Relaxed structures from a DFT study of Sn on P's site at the coherent twin boundary on (111) in InP (F-43m); a rotation twin

They can include metastable forms, forms that only their symmetry keeps from distorting, and reference structures, such as a clean host or a free molecule. Many lattices were held, and may come from another functional. Learned potentials proposed many of the starting structures, and made any amorphous part.

A periodic cell with the fault and a point defect at one site (120 In, 119 P and 1 Sn atoms, charge -1), relaxed in r2SCAN:
240
Lattice="12.6145 -7.283 0 0 14.566 0 0 0 34.3467" pbc="T T T"
P 6.307 -3.641 2.562
P 10.513 -3.641 2.564
P 0.001 0 2.563
P 4.205 0.001 2.564
P 8.41 0 2.555
P 2.103 3.641 2.564
P 6.309 3.642 2.562
P 10.513 3.642 2.564
P 0.001 7.282 2.563
P 4.205 7.283 2.555
P 8.411 7.284 2.564
P 2.103 10.925 2.564
In 8.409 -4.854 3.423
In 2.103 -1.213 3.424
In 6.311 -1.212 3.419
In 10.51 -1.212 3.419
In 0.001 2.427 3.424
In 4.207 2.429 3.423
In 8.411 2.425 3.419
In 2.106 6.071 3.419
In 6.306 6.072 3.419
In 10.513 6.07 3.425
In 0.001 9.709 3.423
In 4.205 9.708 3.419
P 8.408 -4.853 5.991
P 2.105 -1.215 5.992
P 6.315 -1.21 5.987
P 10.507 -1.208 5.987
P 0.001 2.43 5.992
P 4.208 2.43 5.991
P 8.409 2.42 5.986
P 2.109 6.074 5.987
P 6.301 6.072 5.986
P 10.511 6.068 5.993
P 0.001 9.708 5.991
P 4.207 9.703 5.986
In 4.216 -2.433 6.839
In 8.4 4.85 6.839
In 0.001 4.868 6.839
In 10.51 -6.067 6.857
In 8.412 -2.428 6.864
In 2.106 1.216 6.857
In 6.307 1.214 6.864
In 10.513 1.216 6.864
In 4.205 4.855 6.864
In 2.104 8.499 6.864
In 6.31 8.496 6.864
In 0.001 12.135 6.857
P 10.514 -6.069 9.428
P 4.23 -2.441 9.406
P 8.416 -2.428 9.439
P 2.102 1.214 9.428
P 6.304 1.211 9.439
P 10.511 1.22 9.439
P 8.386 4.842 9.407
P 0.001 4.884 9.406
P 4.201 4.855 9.44
P 2.104 8.503 9.439
P 6.312 8.494 9.439
P 0.001 12.14 9.429
In 8.416 -4.858 10.304
In 2.13 -1.229 10.261
In 6.311 -1.217 10.301
In 10.515 -1.209 10.301
In 4.199 2.425 10.304
In 8.405 2.428 10.302
In 0.001 2.459 10.261
In 2.101 6.074 10.301
In 6.305 6.066 10.301
In 10.486 6.055 10.26
In 0 9.717 10.304
In 4.21 9.711 10.302
P 2.129 -1.228 12.81
P 0 2.458 12.809
P 10.485 6.054 12.809
P 8.413 -4.856 12.874
P 6.305 -1.214 12.87
P 10.514 -1.215 12.87
P 4.202 2.426 12.874
P 8.41 2.43 12.87
P 2.1 6.068 12.87
P 6.31 6.068 12.87
P 0.001 9.714 12.874
P 4.205 9.713 12.87
In -0.001 0 13.609
In 6.31 -3.642 13.734
In 10.52 -3.647 13.74
In 4.195 -0.003 13.74
In 8.409 0 13.724
In 2.094 3.635 13.74
In 6.305 3.64 13.735
In 10.514 3.652 13.74
In 0 7.285 13.735
In 4.204 7.283 13.724
In 8.419 7.28 13.739
In 2.102 10.935 13.739
P 6.293 -3.633 16.308
P 10.472 -3.595 16.314
Sn 0.001 0 16.308
P 4.267 0.011 16.314
P 8.41 0 16.297
P 6.321 3.65 16.309
P 10.491 3.583 16.314
P 2.142 3.689 16.314
P 0.001 7.267 16.309
P 4.205 7.283 16.297
P 8.349 7.294 16.313
P 2.122 10.867 16.313
In 4.187 -2.418 17.158
In 8.381 -2.406 17.164
In 6.343 1.227 17.164
In 10.506 1.177 17.164
In 2.2 1.27 17.207
In 12.613 4.744 17.209
In -0.001 4.835 17.159
In 4.232 4.878 17.164
In 8.426 4.865 17.159
In 2.109 8.462 17.164
In 6.273 8.51 17.164
In 10.415 8.551 17.208
P 4.198 -2.424 19.742
P 8.397 -2.426 19.748
P 6.315 1.223 19.749
P 10.515 1.201 19.749
P -0.001 4.848 19.742
P 4.217 4.858 19.749
P 8.416 4.859 19.742
P 2.098 8.484 19.748
P 6.298 8.506 19.749
P 10.469 -6.045 19.796
P 2.144 1.238 19.795
P -0.001 12.088 19.797
In 8.384 -4.842 20.641
In 2.093 -1.209 20.59
In 6.299 -1.206 20.596
In 10.508 -1.225 20.596
In -0.001 2.416 20.591
In 4.229 2.441 20.641
In 8.42 2.43 20.597
In 2.105 6.058 20.596
In 6.314 6.077 20.597
In 10.521 6.074 20.591
In -0.001 9.681 20.641
In 4.193 9.713 20.597
P 8.391 -4.845 23.214
P 2.103 -1.215 23.179
P 6.302 -1.21 23.179
P 10.51 -1.22 23.179
P 0 2.428 23.178
P 4.223 2.438 23.214
P 8.415 2.429 23.18
P 2.103 6.063 23.179
P 6.311 6.073 23.18
P 10.511 6.068 23.179
P -0.001 9.689 23.214
P 4.199 9.712 23.18
In 10.512 -3.646 24.04
In -0.001 0 24.033
In 4.201 0.001 24.04
In 8.409 -0.001 24.034
In 2.102 3.638 24.04
In 10.514 3.643 24.04
In 4.204 7.283 24.034
In 8.412 7.284 24.04
In 2.099 10.926 24.04
In 6.29 -3.632 24.053
In 6.323 3.65 24.053
In -0.001 7.263 24.053
P 6.301 -3.638 26.636
P 10.512 -3.642 26.626
P 0 0 26.621
P 4.204 0 26.626
P 8.409 0 26.622
P 2.102 3.641 26.626
P 6.313 3.645 26.635
P 10.512 3.642 26.626
P 0 7.276 26.635
P 4.205 7.283 26.622
P 8.41 7.283 26.626
P 2.102 10.925 26.626
In 8.408 -4.855 27.473
In 2.101 -1.213 27.476
In 6.307 -1.21 27.48
In 10.509 -1.217 27.48
In 0 2.426 27.476
In 4.206 2.428 27.473
In 8.414 2.426 27.48
In 2.106 6.066 27.48
In 6.308 6.073 27.48
In 10.514 6.07 27.476
In 0 9.709 27.473
In 4.201 9.709 27.48
P 8.41 -4.856 30.05
P 0 9.711 30.05
P 2.102 -1.214 30.053
P 6.308 -1.213 30.055
P 10.511 -1.214 30.055
P 0 2.427 30.052
P 4.205 2.427 30.05
P 8.41 2.427 30.055
P 2.104 6.069 30.055
P 6.307 6.07 30.055
P 10.513 6.069 30.052
P 4.204 9.71 30.055
In 10.512 -6.069 30.907
In 4.204 -2.427 30.906
In 8.409 -2.429 30.907
In 2.103 1.214 30.907
In 6.306 1.215 30.907
In 10.514 1.214 30.907
In 0 4.854 30.906
In 4.205 4.854 30.907
In 8.411 4.856 30.906
In 2.101 8.497 30.907
In 6.308 8.498 30.907
In 0 12.138 30.907
P 10.512 -6.069 33.481
P 4.205 -2.427 33.481
P 8.41 -2.429 33.481
P 2.103 1.214 33.481
P 6.306 1.215 33.481
P 10.514 1.215 33.481
P 0 4.855 33.481
P 4.205 4.854 33.481
P 8.41 4.856 33.481
P 2.102 8.498 33.481
P 6.309 8.497 33.481
P 0 12.138 33.481
In 6.307 -3.641 34.338
In 10.513 -3.642 34.339
In 0 0 34.338
In 4.205 0 34.339
In 8.41 0 34.332
In 2.103 3.641 34.339
In 6.308 3.642 34.338
In 10.513 3.642 34.339
In 0.001 7.282 34.338
In 4.205 7.283 34.332
In 8.411 7.283 34.339
In 2.103 10.925 34.339
